Relaxed surfaces of NbH (R-3m)

Miller indices refer to the conventional cell with roughly a = 3.2 Å, c = 14.4 Å. A slab's termination, or an adsorbate's site, needn't be the most stable one. Unless it was free, the lattice is the bulk crystal's, which may come from another functional.

A (01-12) slab (12 H and 12 Nb atoms), relaxed in r2SCAN+D4 with the first 11 atoms held:
24
Lattice="3.2194 0 0 0 5.1398 0 0 0 29.734" pbc="T T F"
H 1.61 2.165 11.946
Nb 0 1.251 12.589
Nb 1.61 3.987 12.653
H 0 3.073 13.296
H 0 1.156 14.546
Nb 1.61 0.243 15.188
Nb 0 2.979 15.253
H 1.61 2.065 15.895
H 1.61 0.148 17.145
Nb 0 4.374 17.788
Nb 1.61 1.97 17.852
H 0 3.419 6.825
Nb 0 1.627 7.795
Nb 1.61 4.345 7.754
H 0 2.441 9.496
Nb 1.61 1.574 10.084
Nb 0 4.313 10.06
H 1.61 3.511 10.744
H 0 1.04 18.609
H 0 4.235 19.76
Nb 1.61 3.311 20.293
Nb 0 0.88 20.488
H 1.61 5.025 21.203
H 1.61 1.755 21.4

A (0001) slab (6 H and 6 Nb atoms), relaxed in r2SCAN+D4:
12
Lattice="3.2194 0 0 -1.6097 2.7881 0 0 0 27.8206" pbc="T T F"
H 0 0 7.19
Nb 1.61 0.929 8.057
Nb 0 1.859 10.197
H 0 0 10.853
H 0 1.859 12.17
Nb 0 0 12.776
Nb 1.61 0.929 15.045
H 0 1.859 15.651
H 1.61 0.929 16.968
Nb 0 1.859 17.623
Nb 0 0 19.763
H 1.61 0.929 20.63

A (01-15) slab (14 H and 14 Nb atoms), relaxed in r2SCAN+D4:
28
Lattice="3.2194 0 0 1.6097 6.675 0 0 0 27.6661" pbc="T T F"
H 1.61 6.544 7.284
Nb 1.61 0.9 7.844
H 1.61 4.126 7.75
Nb 3.219 3.18 8.438
Nb 1.61 5.63 9.077
H 3.219 4.69 9.593
H 3.219 2.362 10.12
Nb 1.61 1.239 10.416
Nb 3.219 3.858 11.351
H 1.61 2.773 11.64
H 1.61 0.431 12.165
Nb 1.61 6.052 12.236
Nb 1.61 1.968 13.417
H 3.219 0.836 13.608
H 1.61 5.365 14.058
Nb 3.219 4.233 14.249
Nb 3.219 0.149 15.43
H 3.219 5.771 15.501
H 3.219 3.428 16.026
Nb 1.61 2.344 16.315
Nb 3.219 4.962 17.25
H 1.61 3.839 17.546
H 1.61 1.511 18.073
Nb 3.219 0.572 18.589
Nb 1.61 3.022 19.228
Nb 3.219 5.302 19.822
H 3.219 2.076 19.916
H 1.61 6.332 20.382

A (1 0 -1 10) slab (18 H and 18 Nb atoms), relaxed in r2SCAN+D4 with the first 18 atoms held:
36
Lattice="3.2194 0 0 0 10.4564 0 0 0 29.3519" pbc="T T F"
Nb 1.61 6.916 12.041
Nb 0 1.606 12.2
H 0 3.542 12.501
H 0 7.458 13.018
Nb 0 9.394 13.319
Nb 1.61 4.084 13.477
H 1.61 6.02 13.779
H 1.61 9.936 14.296
Nb 1.61 1.416 14.597
Nb 0 6.562 14.755
H 0 8.498 15.056
H 0 1.958 15.573
Nb 0 3.894 15.875
Nb 1.61 9.041 16.033
H 1.61 0.52 16.334
H 1.61 4.436 16.851
Nb 1.61 6.372 17.152
Nb 0 1.062 17.311
H 0 4.549 8.805
H 1.61 7.716 8.81
Nb 1.61 5.79 8.982
H 0 9.937 9.727
Nb 0 7.977 10.018
Nb 0 4.758 10.803
H 1.61 1.646 10.94
Nb 1.61 10.102 11.004
H 1.61 5.041 11.826
H 0 2.937 17.526
Nb 0 8.333 18.348
H 0 6.332 18.412
Nb 1.61 3.221 18.549
Nb 1.61 0.002 19.334
H 1.61 8.497 19.625
Nb 0 2.188 20.37
H 0 0.263 20.541
H 1.61 3.429 20.547
